Relaxed structures: Fm-3m TaC(100) on C2/m Nb6C5(021)

8 cells of TaC(100) on 2 of Nb6C5(021), with [03-1] along [1-12]; the film is strained by +0.1% and −3.6% in the plane and +0.6% along its normal. The learned potential PET-MAD placed the film on the substrate, for up to three pairs of terminations. DFT then relaxed up to 6 Å on each side of the interface, with the rest of the substrate held and the rest of the film rigid, and the same atoms of each slab alone.

The interface (88 C, 48 Nb and 48 Ta atoms), relaxed in r2SCAN+rVV10:
184
Lattice="-0.8968 6.997 0 -10.9558 0 0 0 0 40.32" pbc="T T F"
Nb -10.761 5.594 6.959
Nb -5.283 5.594 6.959
C -9.921 3.77 7.144
C -4.443 3.77 7.144
Nb -9.099 1.804 7.546
Nb -3.621 1.804 7.546
C -9.131 6.654 7.559
C -3.653 6.654 7.559
Nb -8.201 4.66 8.077
Nb -2.723 4.66 8.077
C -7.329 2.627 8.184
C -1.851 2.627 8.184
Nb -6.534 0.567 8.589
Nb -1.056 0.567 8.589
C -6.358 5.586 8.768
C -0.88 5.586 8.768
Nb -11.096 3.508 9.049
Nb -5.619 3.508 9.049
C -10.064 1.562 9.379
C -4.586 1.562 9.379
Nb -10.096 6.586 9.693
Nb -4.618 6.586 9.693
Nb -8.185 2.462 10.359
Nb -2.707 2.462 10.359
C -7.317 0.493 10.536
C -1.839 0.493 10.536
Nb -7.223 5.503 10.869
Nb -1.745 5.503 10.869
C -6.392 3.455 11.126
C -0.914 3.455 11.126
Nb -10.92 1.477 11.34
Nb -5.442 1.477 11.34
C -10.966 6.409 11.724
C -5.488 6.409 11.724
Nb -10.092 4.349 12.085
Nb -4.614 4.349 12.085
C -9.138 2.368 12.312
C -3.66 2.368 12.312
Nb -8.329 0.311 12.54
Nb -2.851 0.311 12.54
C -8.217 5.342 12.883
C -2.739 5.342 12.883
Nb -7.353 3.401 13.116
Nb -1.875 3.401 13.116
Nb -6.342 6.22 13.805
Nb -0.864 6.22 13.805
C -10.956 4.279 14.039
C -5.478 4.279 14.039
Nb -9.947 2.313 14.381
Nb -4.469 2.313 14.381
C -9.138 0.255 14.609
C -3.66 0.255 14.609
Nb -9.087 5.279 14.828
Nb -3.606 5.283 14.827
C -8.212 3.212 15.191
C -2.739 3.212 15.214
Nb -7.372 1.14 15.588
Nb -1.875 1.134 15.606
C -7.31 6.174 15.787
C -1.816 6.162 15.794
Nb -6.488 4.103 16.019
Nb -1.015 4.106 16.031
C -10.979 2.136 16.395
C -5.5 2.123 16.364
Nb -10.093 0.195 16.588
Nb -4.609 0.179 16.574
Nb -9.092 3.02 17.245
Nb -3.6 2.999 17.268
C -8.245 1.071 17.542
C -2.743 1.072 17.548
Nb -8.088 6.135 17.867
Nb -2.577 6.125 17.869
C -1.84 4.038 18.128
C -7.327 4.056 18.082
Nb -6.31 2.074 18.327
Nb -0.816 2.084 18.378
C -10.929 0.005 18.721
C -6.383 6.994 18.702
Nb -5.557 4.959 18.932
C -10.056 3.019 19.203
C -4.652 2.935 19.283
Nb -11.194 4.91 19.355
Nb -9.155 0.847 19.486
Nb -3.742 0.798 19.457
C -9.318 5.881 19.777
C -3.712 5.948 19.812
Nb -8.384 4.08 19.947
Nb -3.053 4.049 19.992
C -1.744 1.528 21.921
C -0.94 5.889 21.923
C -8.496 0.662 21.957
C -10.132 3.279 22.003
C -7.677 4.989 22.036
Ta -3.084 6.378 22.03
C -5.194 6.792 21.987
C -5.959 2.379 22.08
C -3.427 4.124 22.12
Ta -5.616 4.524 22.127
Ta -9.767 5.56 22.096
Ta -6.348 0.241 22.215
Ta -10.632 1.087 22.199
Ta -3.87 1.967 22.234
Ta -1.241 3.67 22.195
Ta -8.054 2.697 22.282
C -6.364 0.203 24.299
C -10.59 1.079 24.315
C -3.846 1.953 24.332
C -1.333 3.71 24.334
Ta -3.441 4.17 24.316
C -5.564 4.585 24.29
Ta -7.688 4.993 24.338
C -9.787 5.46 24.318
Ta -0.951 5.88 24.317
C -3.045 6.336 24.285
Ta -5.139 6.748 24.349
Ta -8.495 0.617 24.373
Ta -1.745 1.51 24.36
Ta -5.947 2.415 24.401
C -8.072 2.818 24.375
Ta -10.166 3.305 24.351
Ta -6.362 0.211 26.527
Ta -10.587 1.08 26.536
Ta -3.85 1.962 26.546
Ta -1.34 3.706 26.535
Ta -5.562 4.586 26.534
Ta -3.048 6.326 26.548
C -8.478 0.642 26.579
C -1.739 1.518 26.575
C -5.96 2.395 26.604
Ta -8.074 2.828 26.55
C -10.186 3.269 26.584
C -3.445 4.147 26.578
C -7.667 5.018 26.581
Ta -9.772 5.456 26.552
C -0.934 5.894 26.564
C -5.154 6.768 26.574
C -6.365 0.207 28.801
Ta -8.475 0.645 28.801
C -10.586 1.082 28.801
Ta -1.74 1.519 28.801
C -3.85 1.957 28.801
Ta -5.96 2.394 28.801
C -8.071 2.831 28.801
Ta -10.181 3.268 28.801
C -1.335 3.706 28.801
Ta -3.446 4.143 28.801
C -5.556 4.58 28.801
Ta -7.666 5.018 28.801
C -9.777 5.455 28.801
Ta -0.931 5.892 28.801
C -3.041 6.33 28.801
Ta -5.152 6.767 28.801
Ta -6.366 0.209 30.981
Ta -10.587 1.084 30.981
Ta -3.852 1.958 30.981
Ta -8.072 2.833 30.981
Ta -1.337 3.708 30.981
Ta -5.557 4.582 30.981
Ta -9.778 5.457 30.981
Ta -3.043 6.331 30.981
C -8.478 0.647 31.06
C -1.742 1.522 31.06
C -5.963 2.397 31.06
C -10.184 3.271 31.06
C -3.448 4.146 31.06
C -7.669 5.021 31.06
C -0.933 5.895 31.06
C -5.154 6.77 31.06
Ta -8.472 0.651 33.129
Ta -1.736 1.526 33.129
Ta -5.957 2.4 33.129
Ta -10.177 3.275 33.129
Ta -3.442 4.15 33.129
Ta -7.663 5.024 33.129
Ta -0.927 5.899 33.129
Ta -5.148 6.773 33.129
C -6.361 0.212 33.368
C -10.582 1.087 33.368
C -3.846 1.961 33.368
C -8.067 2.836 33.368
C -1.332 3.711 33.368
C -5.552 4.585 33.368
C -9.773 5.46 33.368
C -3.038 6.334 33.368

The slab of C2/m Nb6C5(021) alone (40 C and 48 Nb atoms), relaxed in r2SCAN+rVV10:
88
Lattice="-0.8968 6.997 0 -10.9558 0 0 0 0 26.88" pbc="T T F"
Nb -10.761 5.594 6.938
Nb -5.283 5.594 6.938
C -9.921 3.77 7.124
C -4.443 3.77 7.124
Nb -9.099 1.804 7.525
Nb -3.621 1.804 7.525
C -9.131 6.654 7.538
C -3.653 6.654 7.538
Nb -8.201 4.66 8.056
Nb -2.723 4.66 8.056
C -7.329 2.627 8.164
C -1.851 2.627 8.164
Nb -6.534 0.567 8.568
Nb -1.056 0.567 8.568
C -6.358 5.586 8.748
C -0.88 5.586 8.748
Nb -11.096 3.508 9.029
Nb -5.619 3.508 9.029
C -10.064 1.562 9.358
C -4.586 1.562 9.358
Nb -10.096 6.586 9.673
Nb -4.618 6.586 9.673
Nb -8.185 2.462 10.339
Nb -2.707 2.462 10.339
C -7.317 0.493 10.515
C -1.839 0.493 10.515
Nb -7.223 5.503 10.848
Nb -1.745 5.503 10.848
C -6.392 3.455 11.105
C -0.914 3.455 11.105
Nb -10.92 1.477 11.319
Nb -5.442 1.477 11.319
C -10.966 6.409 11.704
C -5.488 6.409 11.704
Nb -10.092 4.349 12.064
Nb -4.614 4.349 12.064
C -9.138 2.368 12.291
C -3.66 2.368 12.291
Nb -8.329 0.311 12.519
Nb -2.851 0.311 12.519
C -8.217 5.342 12.862
C -2.739 5.342 12.862
Nb -7.353 3.401 13.095
Nb -1.875 3.401 13.095
Nb -6.342 6.22 13.785
Nb -0.864 6.22 13.785
C -10.956 4.279 14.018
C -5.478 4.279 14.018
Nb -9.947 2.313 14.361
Nb -4.469 2.313 14.361
C -9.138 0.255 14.588
C -3.66 0.255 14.588
Nb -9.082 5.28 14.805
Nb -3.604 5.28 14.805
C -8.216 3.212 15.189
C -2.738 3.212 15.189
Nb -7.356 1.138 15.578
Nb -1.878 1.138 15.578
C -7.306 6.167 15.773
C -1.828 6.167 15.773
Nb -6.493 4.111 16.023
Nb -1.015 4.111 16.023
C -10.975 2.123 16.347
C -5.497 2.123 16.347
Nb -10.087 0.171 16.541
Nb -4.609 0.171 16.541
Nb -9.096 3.037 17.238
Nb -3.618 3.037 17.238
C -8.219 1.083 17.513
C -2.741 1.083 17.513
Nb -8.099 6.129 17.862
Nb -2.621 6.129 17.862
C -7.331 4.046 18.107
C -1.853 4.046 18.107
Nb -6.275 2.076 18.334
Nb -0.797 2.076 18.334
C -10.944 0.003 18.701
C -5.466 0.003 18.701
Nb -11.008 4.956 18.936
Nb -5.53 4.956 18.936
Nb -9.191 0.838 19.343
Nb -3.713 0.838 19.343
C -10.048 2.971 19.362
C -4.569 2.971 19.362
C -9.258 5.879 19.801
C -3.78 5.879 19.801
Nb -8.402 4.053 19.927
Nb -2.924 4.053 19.927

The strained slab of Fm-3m TaC(100) alone (48 C and 48 Ta atoms), relaxed in r2SCAN+rVV10:
96
Lattice="-0.8968 6.997 0 -10.9558 0 0 0 0 25.6" pbc="T T F"
C -8.487 0.744 7.127
C -1.752 1.619 7.127
C -5.973 2.493 7.127
C -10.193 3.368 7.127
C -3.458 4.243 7.127
C -7.678 5.117 7.127
C -0.943 5.992 7.127
C -5.164 6.867 7.127
Ta -6.377 0.307 7.339
Ta -10.598 1.182 7.339
Ta -3.862 2.056 7.339
Ta -8.083 2.931 7.339
Ta -1.348 3.805 7.339
Ta -5.568 4.68 7.339
Ta -9.789 5.555 7.339
Ta -3.053 6.429 7.339
C -6.378 0.307 9.41
C -10.598 1.181 9.41
C -3.863 2.056 9.41
C -8.084 2.931 9.41
C -1.348 3.805 9.41
C -5.569 4.68 9.41
C -9.789 5.555 9.41
C -3.054 6.429 9.41
Ta -8.488 0.744 9.503
Ta -1.753 1.619 9.503
Ta -5.973 2.494 9.503
Ta -10.194 3.368 9.503
Ta -3.458 4.243 9.503
Ta -7.679 5.118 9.503
Ta -0.944 5.992 9.503
Ta -5.164 6.867 9.503
Ta -6.377 0.308 11.642
Ta -10.598 1.183 11.642
Ta -3.863 2.058 11.642
Ta -8.083 2.932 11.642
Ta -1.348 3.807 11.642
Ta -5.569 4.681 11.642
Ta -9.789 5.556 11.642
Ta -3.054 6.431 11.642
C -8.488 0.745 11.714
C -1.752 1.62 11.714
C -5.973 2.495 11.714
C -10.194 3.369 11.714
C -3.458 4.244 11.714
C -7.679 5.119 11.714
C -0.944 5.993 11.714
C -5.164 6.868 11.714
C -6.377 0.307 13.919
Ta -8.487 0.745 13.919
C -10.598 1.182 13.919
Ta -1.752 1.619 13.919
C -3.862 2.056 13.919
Ta -5.972 2.494 13.919
C -8.083 2.931 13.919
Ta -10.193 3.368 13.919
C -1.347 3.806 13.919
Ta -3.458 4.243 13.919
C -5.568 4.68 13.919
Ta -7.678 5.118 13.919
C -9.789 5.555 13.919
Ta -0.943 5.992 13.919
C -3.053 6.429 13.919
Ta -5.163 6.867 13.919
Ta -6.378 0.309 16.099
Ta -10.599 1.184 16.099
Ta -3.863 2.058 16.099
Ta -8.084 2.933 16.099
Ta -1.349 3.807 16.099
Ta -5.569 4.682 16.099
Ta -9.79 5.557 16.099
Ta -3.054 6.431 16.099
C -8.49 0.747 16.178
C -1.754 1.622 16.178
C -5.975 2.497 16.178
C -10.195 3.371 16.178
C -3.46 4.246 16.178
C -7.681 5.12 16.178
C -0.945 5.995 16.178
C -5.166 6.87 16.178
Ta -8.483 0.751 18.247
Ta -1.748 1.626 18.247
Ta -5.969 2.5 18.247
Ta -10.189 3.375 18.247
Ta -3.454 4.249 18.247
Ta -7.675 5.124 18.247
Ta -0.939 5.999 18.247
Ta -5.16 6.873 18.247
C -6.373 0.312 18.486
C -10.594 1.187 18.486
C -3.858 2.061 18.486
C -8.079 2.936 18.486
C -1.344 3.81 18.486
C -5.564 4.685 18.486
C -9.785 5.56 18.486
C -3.049 6.434 18.486

The interface (88 C, 48 Nb and 48 Ta atoms), relaxed in r2SCAN+rVV10:
184
Lattice="-0.8968 6.997 0 -10.9558 0 0 0 0 40.32" pbc="T T F"
C -7.077 4.611 6.749
C -1.599 4.611 6.749
Nb -6.302 2.847 7.073
Nb -0.824 2.847 7.073
Nb -10.917 5.625 7.682
Nb -5.439 5.625 7.682
C -10.052 3.679 7.765
C -4.574 3.679 7.765
Nb -9.142 1.721 8.306
Nb -3.664 1.721 8.306
C -9.14 6.708 8.291
C -3.663 6.708 8.291
Nb -8.21 4.697 8.481
Nb -2.732 4.697 8.481
C -7.318 2.643 8.937
C -1.84 2.643 8.937
Nb -6.511 0.549 9.322
Nb -1.033 0.549 9.322
C -6.406 5.578 9.532
C -0.928 5.578 9.532
Nb -11.077 3.539 9.875
Nb -5.599 3.539 9.875
C -10.05 1.56 10.156
C -4.572 1.56 10.156
Nb -10.093 6.593 10.442
Nb -4.615 6.593 10.442
Nb -8.17 2.45 11.076
Nb -2.692 2.45 11.076
C -7.319 0.49 11.289
C -1.841 0.49 11.289
Nb -7.213 5.52 11.626
Nb -1.735 5.52 11.626
C -6.409 3.458 11.894
C -0.931 3.458 11.894
Nb -10.918 1.473 12.102
Nb -5.44 1.473 12.102
C -10.956 6.414 12.47
C -5.478 6.414 12.47
Nb -10.092 4.349 12.837
Nb -4.614 4.349 12.837
C -9.138 2.368 13.064
C -3.66 2.368 13.064
Nb -8.329 0.311 13.292
Nb -2.851 0.311 13.292
C -8.217 5.342 13.635
C -2.739 5.342 13.635
Nb -7.353 3.401 13.868
Nb -1.875 3.401 13.868
Nb -6.342 6.22 14.558
Nb -0.864 6.22 14.558
C -10.956 4.279 14.791
C -5.478 4.279 14.791
Nb -9.938 2.326 15.142
Nb -4.456 2.314 15.144
C -9.134 0.255 15.346
C -3.66 0.252 15.366
Nb -9.081 5.275 15.583
Nb -3.606 5.271 15.586
C -8.212 3.212 15.968
C -2.729 3.208 15.959
Nb -7.363 1.144 16.321
Nb -1.887 1.134 16.347
C -7.296 6.16 16.549
C -1.817 6.158 16.575
Nb -6.457 4.087 16.739
Nb -0.989 4.085 16.737
C -10.973 2.127 17.131
C -5.482 2.123 17.122
Nb -10.068 0.202 17.323
Nb -4.597 0.178 17.35
Nb -3.589 3.078 18.049
Nb -9.096 3.085 18.071
C -2.769 1.034 18.293
C -8.217 1.061 18.253
Nb -8.043 6.026 18.549
Nb -2.515 6.04 18.597
C -7.316 4.032 18.944
C -1.773 4.057 18.936
Nb -6.402 2.044 19.023
Nb -0.942 2.05 19.061
C -11.788 6.929 19.356
C -6.415 6.895 19.431
Nb -5.588 4.796 19.834
Nb -10.934 4.846 19.869
C -10.167 2.878 20.009
C -4.539 2.959 20.016
Nb -9.273 1.013 20.115
Nb -3.916 1.006 20.166
C -3.539 5.55 22.107
C -0.076 0.306 22.223
C -8.554 1.999 22.211
Ta -10.674 2.552 22.235
C -1.84 2.925 22.221
Ta -3.964 3.374 22.233
C -6.079 3.821 22.173
C -10.286 4.685 22.171
C -4.316 1.153 22.31
C -7.742 6.404 22.291
Ta -2.133 0.722 22.421
Ta -6.487 1.548 22.363
Ta -8.132 4.265 22.401
Ta -1.483 5.107 22.401
Ta -5.653 6.003 22.449
Ta -9.839 6.737 22.484
C -2.224 0.737 24.536
Ta -4.33 1.196 24.531
C -6.455 1.61 24.497
Ta -8.58 2.026 24.539
C -10.673 2.482 24.511
Ta -1.832 2.917 24.541
C -3.933 3.36 24.501
Ta -6.026 3.788 24.538
C -8.151 4.223 24.492
C -1.419 5.102 24.524
Ta -0.093 0.323 24.568
Ta -10.283 4.632 24.559
Ta -3.535 5.532 24.566
C -5.634 5.98 24.552
Ta -7.741 6.429 24.603
C -9.859 6.842 24.579
Ta -2.228 0.733 26.741
Ta -6.452 1.613 26.733
Ta -8.15 4.229 26.724
Ta -1.417 5.108 26.742
C -0.121 0.297 26.795
C -4.335 1.174 26.783
C -8.557 2.045 26.782
Ta -10.661 2.48 26.767
C -1.823 2.922 26.778
Ta -3.94 3.355 26.756
C -6.045 3.795 26.776
C -10.264 4.668 26.779
C -3.526 5.542 26.784
Ta -5.635 5.982 26.753
C -7.746 6.417 26.807
Ta -9.861 6.855 26.756
Ta -0.116 0.295 29.007
C -2.226 0.733 29.007
Ta -4.337 1.17 29.007
C -6.447 1.607 29.007
Ta -8.557 2.045 29.007
C -10.668 2.482 29.007
Ta -1.822 2.919 29.007
C -3.932 3.357 29.007
Ta -6.042 3.794 29.007
C -8.153 4.231 29.007
Ta -10.263 4.669 29.007
C -1.417 5.106 29.007
Ta -3.528 5.543 29.007
C -5.638 5.981 29.007
Ta -7.748 6.418 29.007
C -9.858 6.855 29.007
Ta -2.228 0.735 31.187
Ta -6.448 1.609 31.187
Ta -10.669 2.484 31.187
Ta -3.933 3.359 31.187
Ta -8.154 4.233 31.187
Ta -1.419 5.108 31.187
Ta -5.639 5.982 31.187
Ta -9.86 6.857 31.187
C -0.118 0.298 31.266
C -4.339 1.173 31.266
C -8.56 2.048 31.266
C -1.824 2.922 31.266
C -6.045 3.797 31.266
C -10.265 4.671 31.266
C -3.53 5.546 31.266
C -7.751 6.421 31.266
Ta -0.112 0.302 33.335
Ta -4.333 1.177 33.335
Ta -8.553 2.051 33.335
Ta -1.818 2.926 33.335
Ta -6.039 3.8 33.335
Ta -10.259 4.675 33.335
Ta -3.524 5.55 33.335
Ta -7.745 6.424 33.335
C -2.223 0.738 33.574
C -6.443 1.612 33.574
C -10.664 2.487 33.574
C -3.928 3.361 33.574
C -8.149 4.236 33.574
C -1.414 5.111 33.574
C -5.634 5.985 33.574
C -9.855 6.86 33.574

The slab of C2/m Nb6C5(021) alone (40 C and 48 Nb atoms), relaxed in r2SCAN+rVV10:
88
Lattice="-0.8968 6.997 0 -10.9558 0 0 0 0 26.88" pbc="T T F"
C -7.077 4.611 6.746
C -1.599 4.611 6.746
Nb -6.302 2.847 7.069
Nb -0.824 2.847 7.069
Nb -10.917 5.625 7.679
Nb -5.439 5.625 7.679
C -10.052 3.679 7.762
C -4.574 3.679 7.762
Nb -9.142 1.721 8.303
Nb -3.664 1.721 8.303
C -9.14 6.708 8.288
C -3.663 6.708 8.288
Nb -8.21 4.697 8.477
Nb -2.732 4.697 8.477
C -7.318 2.643 8.933
C -1.84 2.643 8.933
Nb -6.511 0.549 9.319
Nb -1.033 0.549 9.319
C -6.406 5.578 9.528
C -0.928 5.578 9.528
Nb -11.077 3.539 9.872
Nb -5.599 3.539 9.872
C -10.05 1.56 10.153
C -4.572 1.56 10.153
Nb -10.093 6.593 10.438
Nb -4.615 6.593 10.438
Nb -8.17 2.45 11.072
Nb -2.692 2.45 11.072
C -7.319 0.49 11.285
C -1.841 0.49 11.285
Nb -7.213 5.52 11.623
Nb -1.735 5.52 11.623
C -6.409 3.458 11.891
C -0.931 3.458 11.891
Nb -10.918 1.473 12.099
Nb -5.44 1.473 12.099
C -10.956 6.414 12.466
C -5.478 6.414 12.466
Nb -10.092 4.349 12.833
Nb -4.614 4.349 12.833
C -9.138 2.368 13.061
C -3.66 2.368 13.061
Nb -8.329 0.311 13.289
Nb -2.851 0.311 13.289
C -8.217 5.342 13.631
C -2.739 5.342 13.631
Nb -7.353 3.401 13.864
Nb -1.875 3.401 13.864
Nb -6.342 6.22 14.554
Nb -0.864 6.22 14.554
C -10.956 4.279 14.787
C -5.478 4.279 14.787
Nb -9.943 2.315 15.135
Nb -4.465 2.315 15.135
C -9.148 0.247 15.363
C -3.67 0.247 15.363
Nb -9.088 5.261 15.584
Nb -3.61 5.261 15.584
C -8.221 3.194 15.958
C -2.743 3.194 15.958
Nb -7.398 1.136 16.35
Nb -1.92 1.136 16.35
C -7.305 6.169 16.556
C -1.827 6.169 16.556
Nb -6.434 4.094 16.749
Nb -0.956 4.094 16.749
C -10.958 2.112 17.114
C -5.481 2.112 17.114
Nb -10.077 0.171 17.342
Nb -4.599 0.171 17.342
Nb -9.042 3.095 18.061
Nb -3.564 3.095 18.061
C -8.228 1.04 18.315
C -2.75 1.04 18.315
Nb -8.017 6.035 18.558
Nb -2.539 6.035 18.558
C -7.244 4.036 18.903
C -1.766 4.036 18.903
Nb -6.349 2.014 19.032
Nb -0.871 2.014 19.032
Nb -10.882 4.837 19.47
Nb -5.404 4.837 19.47
C -11.814 6.929 19.516
C -6.336 6.929 19.516
C -10.125 2.84 20.021
C -4.647 2.84 20.021
Nb -9.29 0.968 20.119
Nb -3.812 0.968 20.119

The interface (88 C, 48 Nb and 48 Ta atoms), relaxed in r2SCAN+rVV10:
184
Lattice="-0.8968 6.997 0 -10.9558 0 0 0 0 40.32" pbc="T T F"
Nb -6.242 4.841 6.934
Nb -0.764 4.841 6.934
C -10.903 2.967 7.063
C -5.425 2.967 7.063
Nb -10.083 0.995 7.528
Nb -4.605 0.995 7.528
C -10.087 5.892 7.545
C -4.609 5.892 7.545
C -8.304 1.79 8.146
C -2.826 1.79 8.146
Nb -9.21 3.814 8.068
Nb -3.733 3.814 8.068
Nb -8.399 6.779 8.516
Nb -2.921 6.779 8.516
C -7.298 4.778 8.743
C -1.821 4.778 8.743
Nb -6.509 2.748 9.021
Nb -1.031 2.748 9.021
Nb -10.954 5.673 9.729
Nb -5.476 5.673 9.729
C -10.072 3.725 9.952
C -4.594 3.725 9.952
Nb -9.099 1.745 10.324
Nb -3.621 1.745 10.324
C -9.133 6.673 10.499
C -3.655 6.673 10.499
Nb -8.16 4.69 10.747
Nb -2.682 4.69 10.747
C -7.327 2.633 11.112
C -1.849 2.633 11.112
Nb -6.459 0.58 11.47
Nb -0.981 0.58 11.47
C -6.404 5.587 11.708
C -0.926 5.587 11.708
Nb -11.06 3.528 11.925
Nb -5.582 3.528 11.925
C -10.059 1.552 12.278
C -4.581 1.552 12.278
Nb -10.092 6.608 12.511
Nb -4.614 6.608 12.511
Nb -8.184 2.43 13.201
Nb -2.706 2.43 13.201
C -7.32 0.489 13.434
C -1.842 0.489 13.434
Nb -7.208 5.52 13.777
Nb -1.73 5.52 13.777
C -6.399 3.462 14.005
C -0.921 3.462 14.005
Nb -10.923 1.481 14.232
Nb -5.445 1.481 14.232
C -10.956 6.414 14.6
C -5.478 6.414 14.6
Nb -10.085 4.343 14.981
Nb -4.629 4.349 14.975
C -9.132 2.368 15.184
C -3.665 2.382 15.156
Nb -8.327 0.306 15.446
Nb -2.859 0.314 15.423
C -8.228 5.332 15.784
C -2.751 5.339 15.754
Nb -7.365 3.393 16.017
Nb -1.896 3.389 15.977
Nb -0.853 6.217 16.645
Nb -6.358 6.235 16.672
C -10.963 4.268 16.914
C -5.506 4.295 16.942
Nb -9.902 2.292 17.22
Nb -4.475 2.325 17.183
C -9.12 0.245 17.546
C -3.689 0.262 17.511
Nb -3.56 5.311 17.712
Nb -9.013 5.293 17.786
C -2.739 3.225 18.035
C -8.216 3.198 18.161
Nb -1.882 1.169 18.448
Nb -7.359 1.155 18.613
C -1.84 6.125 18.726
Nb -0.95 4.075 18.785
C -7.282 6.16 18.793
Nb -6.433 4.121 18.873
C -11.027 2.07 19.21
C -5.479 2.139 19.18
Nb -10.204 0.137 19.39
Nb -4.597 0.265 19.429
Nb -3.723 3.149 19.956
Nb -9.38 3.001 20.065
C -2.879 1.307 20.187
C -8.389 1.124 20.611
C -7.932 0.454 21.828
C -11.388 5.749 21.948
C -2.977 3.923 22.018
C -7.185 4.808 22.034
C -5.434 2.179 22.103
C -4.682 6.526 22.081
C -1.206 1.328 22.225
C -9.687 3.107 22.18
Ta -0.862 3.573 22.21
Ta -10.122 0.906 22.286
Ta -3.331 1.623 22.285
Ta -7.491 2.65 22.285
Ta -5.09 4.428 22.261
Ta -9.289 5.291 22.276
Ta -2.533 6.145 22.259
Ta -6.772 6.96 22.322
C -5.869 0.014 24.416
C -10.087 0.906 24.421
Ta -5.433 2.201 24.44
C -7.568 2.643 24.413
Ta -9.681 3.1 24.398
C -0.842 3.525 24.366
Ta -2.961 3.922 24.41
C -5.06 4.383 24.405
C -9.28 5.273 24.389
Ta -11.389 5.712 24.42
C -2.546 6.134 24.365
Ta -7.979 0.469 24.451
Ta -1.238 1.345 24.466
C -3.343 1.754 24.464
Ta -7.177 4.812 24.459
Ta -4.663 6.577 24.456
Ta -5.866 0.014 26.616
C -7.976 0.453 26.645
Ta -10.09 0.892 26.634
Ta -3.351 1.764 26.643
Ta -7.573 2.641 26.624
Ta -0.835 3.517 26.618
Ta -5.049 4.383 26.632
Ta -9.284 5.269 26.604
C -11.392 5.702 26.647
Ta -2.54 6.136 26.615
C -1.238 1.329 26.68
C -5.464 2.2 26.671
C -9.683 3.077 26.659
C -2.945 3.95 26.651
C -7.168 4.827 26.665
C -4.649 6.568 26.669
C -5.867 0.015 28.883
Ta -7.978 0.452 28.883
C -10.088 0.89 28.883
Ta -1.242 1.327 28.883
C -3.353 1.764 28.883
Ta -5.463 2.201 28.883
C -7.573 2.639 28.883
Ta -9.684 3.076 28.883
C -0.838 3.513 28.883
Ta -2.948 3.951 28.883
C -5.059 4.388 28.883
Ta -7.169 4.825 28.883
C -9.279 5.263 28.883
Ta -11.389 5.7 28.883
C -2.544 6.137 28.883
Ta -4.654 6.575 28.883
Ta -5.869 0.017 31.063
C -7.98 0.455 31.142
Ta -10.089 0.891 31.063
C -1.245 1.33 31.142
Ta -3.354 1.766 31.063
C -5.465 2.204 31.142
Ta -7.574 2.641 31.063
C -9.686 3.079 31.142
Ta -0.839 3.515 31.063
C -2.951 3.954 31.142
Ta -5.06 4.39 31.063
C -7.171 4.828 31.142
Ta -9.28 5.264 31.063
C -11.392 5.703 31.142
Ta -2.545 6.139 31.063
C -4.656 6.577 31.142
Ta -7.974 0.459 33.211
Ta -1.239 1.333 33.211
Ta -5.459 2.208 33.211
Ta -9.68 3.083 33.211
Ta -2.945 3.957 33.211
Ta -7.165 4.832 33.211
Ta -11.386 5.706 33.211
Ta -4.65 6.581 33.211
C -5.864 0.02 33.45
C -10.084 0.894 33.45
C -3.349 1.769 33.45
C -7.57 2.643 33.45
C -0.834 3.518 33.45
C -5.055 4.393 33.45
C -9.275 5.267 33.45
C -2.54 6.142 33.45

The slab of C2/m Nb6C5(021) alone (40 C and 48 Nb atoms), relaxed in r2SCAN+rVV10:
88
Lattice="-0.8968 6.997 0 -10.9558 0 0 0 0 26.88" pbc="T T F"
Nb -6.242 4.841 6.746
Nb -0.764 4.841 6.746
C -10.903 2.967 6.874
C -5.425 2.967 6.874
Nb -10.083 0.995 7.339
Nb -4.605 0.995 7.339
C -10.087 5.892 7.356
C -4.609 5.892 7.356
Nb -9.21 3.814 7.879
Nb -3.733 3.814 7.879
C -8.304 1.79 7.958
C -2.826 1.79 7.958
Nb -8.399 6.779 8.327
Nb -2.921 6.779 8.327
C -7.298 4.778 8.554
C -1.821 4.778 8.554
Nb -6.509 2.748 8.832
Nb -1.031 2.748 8.832
Nb -10.954 5.673 9.54
Nb -5.476 5.673 9.54
C -10.072 3.725 9.763
C -4.594 3.725 9.763
Nb -9.099 1.745 10.136
Nb -3.621 1.745 10.136
C -9.133 6.673 10.31
C -3.655 6.673 10.31
Nb -8.16 4.69 10.558
Nb -2.682 4.69 10.558
C -7.327 2.633 10.923
C -1.849 2.633 10.923
Nb -6.459 0.58 11.281
Nb -0.981 0.58 11.281
C -6.404 5.587 11.52
C -0.926 5.587 11.52
Nb -11.06 3.528 11.736
Nb -5.582 3.528 11.736
C -10.059 1.552 12.09
C -4.581 1.552 12.09
Nb -10.092 6.608 12.323
Nb -4.614 6.608 12.323
Nb -8.184 2.43 13.013
Nb -2.706 2.43 13.013
C -7.32 0.489 13.246
C -1.842 0.489 13.246
Nb -7.208 5.52 13.588
Nb -1.73 5.52 13.588
C -6.399 3.462 13.816
C -0.921 3.462 13.816
Nb -10.923 1.481 14.043
Nb -5.445 1.481 14.043
C -10.956 6.414 14.411
C -5.478 6.414 14.411
Nb -10.093 4.35 14.78
Nb -4.615 4.35 14.78
C -9.133 2.379 14.986
C -3.655 2.379 14.986
Nb -8.334 0.317 15.254
Nb -2.856 0.317 15.254
C -8.228 5.347 15.577
C -2.75 5.347 15.577
Nb -7.367 3.392 15.813
Nb -1.889 3.392 15.813
Nb -6.35 6.258 16.455
Nb -0.872 6.258 16.455
C -10.965 4.296 16.721
C -5.487 4.296 16.721
Nb -9.93 2.312 17.021
Nb -4.452 2.312 17.021
C -9.124 0.267 17.34
C -3.646 0.267 17.34
Nb -9.016 5.315 17.554
Nb -3.538 5.315 17.554
C -8.234 3.201 17.934
C -2.756 3.201 17.934
Nb -7.359 1.152 18.418
Nb -1.881 1.152 18.418
Nb -6.428 4.124 18.569
Nb -0.95 4.125 18.568
C -7.297 6.127 18.621
C -1.819 6.127 18.621
C -10.966 2.166 19.104
C -5.488 2.166 19.103
Nb -10.115 0.225 19.187
Nb -4.637 0.225 19.187
Nb -9.249 3.016 19.792
Nb -3.771 3.016 19.792
C -8.494 1.242 20.142
C -3.016 1.242 20.142
